Relaxed structures from a DFT study of gaseous Co(NMe2); name: (dimethylamido)cobalt

They can include metastable forms and fragments. An ion may have rearranged or come apart. Learned potentials proposed many of the starting structures.

The neutral form of Co(NMe2) (2 C, 1 Co, 6 H and 1 N atoms, triplet), relaxed in ωB97X-D3(BJ):
10
pbc="F F F"
Co -1.837 0.795 -1.3
C -0.22 -1.194 -0.046
N -0.462 0.201 -0.334
C 0.533 1.058 0.267
H 0.763 -1.521 -0.423
H -0.979 -1.829 -0.509
H -0.235 -1.394 1.038
H 0.551 0.954 1.365
H 0.338 2.108 0.038
H 1.546 0.821 -0.097

The cation of Co(NMe2) (2 C, 1 Co, 6 H and 1 N atoms, charge +1, quartet), relaxed in ωB97X-D3(BJ):
10
pbc="F F F"
Co 1.474 -1.465 1.215
C 0.69 1.02 -0.023
N 0.358 -0.356 0.296
C -0.947 -0.764 -0.188
H 1.676 1.287 0.358
H 0.675 1.163 -1.109
H -0.056 1.693 0.414
H -1.722 -0.122 0.245
H -1.158 -1.802 0.071
H -0.991 -0.652 -1.278

The anion of Co(NMe2) (2 C, 1 Co, 6 H and 1 N atoms, charge -1, quartet), relaxed in ωB97X-D3(BJ):
10
pbc="F F F"
Co -1.969 0.839 -1.287
C -0.203 -1.181 -0.052
N -0.426 0.196 -0.379
C 0.54 1.039 0.261
H 0.806 -1.531 -0.361
H -0.938 -1.82 -0.553
H -0.275 -1.389 1.038
H 0.514 0.971 1.37
H 0.37 2.088 -0.003
H 1.581 0.787 -0.034
